Relaxed crystal structures

Na4Cd3In (P-4m2), relaxed in r2SCAN:
{"group": "P-4m2", "cell": {"a": 5.135, "c": 7.259}, "sites": [["Na", "1a", 0, 0, 0], ["Na", "1c", 0.5, 0.5, 0.5], ["Na", "2g", 0, 0.5, 0.2453], ["Cd", "1b", 0.5, 0.5, 0], ["Cd", "2g", 0, 0.5, 0.7479], ["In", "1d", 0, 0, 0.5]]}

Na3CdIn (P21/m), relaxed in r2SCAN:
{"group": "P2_1/m", "cell": {"a": 6.336, "b": 5.13, "c": 8.16, "beta": 103.86}, "sites": [["Na", "2e", 0.0568, 0.25, 0.3358], ["Na", "2e", 0.2473, 0.25, 0.7349], ["Na", "2e", 0.435, 0.25, 0.1489], ["Cd", "2e", 0.8785, 0.25, 0.9358], ["In", "2e", 0.6386, 0.25, 0.5545]]}

Na6InSn2 (R-3m), relaxed in r2SCAN:
{"group": "R-3m", "cell": {"a": 5.49, "c": 30.66}, "sites": [["Na", "6c", 0, 0, 0.1931], ["Na", "6c", 0, 0, 0.2964], ["Na", "6c", 0, 0, 0.4194], ["In", "3a", 0, 0, 0], ["Sn", "6c", 0, 0, 0.0906]]}

Na6InSn2 (Cmcm), relaxed in r2SCAN:
{"group": "Cmcm", "cell": {"a": 5.392, "b": 11.473, "c": 15.387}, "sites": [["In", "4c", 0, 0.9201, 0.25], ["Sn", "8f", 0, 0.0778, 0.0848], ["Na", "4c", 0, 0.5823, 0.25], ["Na", "8f", 0, 0.4209, 0.0829], ["Na", "4c", 0, 0.2437, 0.25], ["Na", "8f", 0, 0.755, 0.0827]]}

Na4HgIn3 (P-4m2), relaxed in r2SCAN:
{"group": "P-4m2", "cell": {"a": 5.089, "c": 7.383}, "sites": [["Na", "1a", 0, 0, 0], ["Na", "1c", 0.5, 0.5, 0.5], ["Na", "2g", 0, 0.5, 0.2379], ["Hg", "1b", 0.5, 0.5, 0], ["In", "1d", 0, 0, 0.5], ["In", "2g", 0, 0.5, 0.7503]]}

Na2MgIn (F-43m), relaxed in r2SCAN:
{"group": "F-43m", "cell": {"a": 7.387}, "sites": [["Na", "4a", 0, 0, 0], ["Na", "4c", 0.25, 0.25, 0.25], ["Mg", "4b", 0.5, 0.5, 0.5], ["In", "4d", 0.75, 0.75, 0.75]]}

Na3In2Sn (P21/m), relaxed in r2SCAN:
{"group": "P2_1/m", "cell": {"a": 6.763, "b": 5.057, "c": 9.745, "beta": 108.64}, "sites": [["Na", "2e", 0.0668, 0.25, 0.4092], ["Na", "2e", 0.327, 0.25, 0.1329], ["Na", "2e", 0.3816, 0.25, 0.763], ["In", "2e", 0.618, 0.25, 0.5077], ["In", "2e", 0.934, 0.25, 0.8135], ["Sn", "2e", 0.7958, 0.25, 0.0858]]}

Na3In2Sn (I41/amd), relaxed in r2SCAN:
{"group": "I4_1/amd", "origin": 1, "cell": {"a": 5.395, "c": 21.035}, "sites": [["Sn", "4a", 0, 0, 0], ["In", "8e", 0, 0, 0.3342], ["Na", "4b", 0, 0, 0.5], ["Na", "8e", 0, 0, 0.1666]]}

Na3Mg2Sn (I41/amd), no spin, relaxed in r2SCAN:
{"group": "I4_1/amd", "origin": 1, "cell": {"a": 5.132, "c": 23.096}, "sites": [["Sn", "4a", 0, 0, 0], ["Mg", "8e", 0, 0, 0.3295], ["Na", "4b", 0, 0, 0.5], ["Na", "8e", 0, 0, 0.1676]]}

Na2CdIn (F-43m), relaxed in r2SCAN:
{"group": "F-43m", "cell": {"a": 7.271}, "sites": [["Na", "4a", 0, 0, 0], ["Na", "4c", 0.25, 0.25, 0.25], ["Cd", "4b", 0.5, 0.5, 0.5], ["In", "4d", 0.75, 0.75, 0.75]]}

Na2CdIn (Pmma), relaxed in r2SCAN:
{"group": "Pmma", "cell": {"a": 5.087, "b": 5.127, "c": 7.365}, "sites": [["Cd", "2e", 0.25, 0, 0.1248], ["In", "2f", 0.25, 0.5, 0.3753], ["Na", "2e", 0.25, 0, 0.6286], ["Na", "2f", 0.25, 0.5, 0.8787]]}
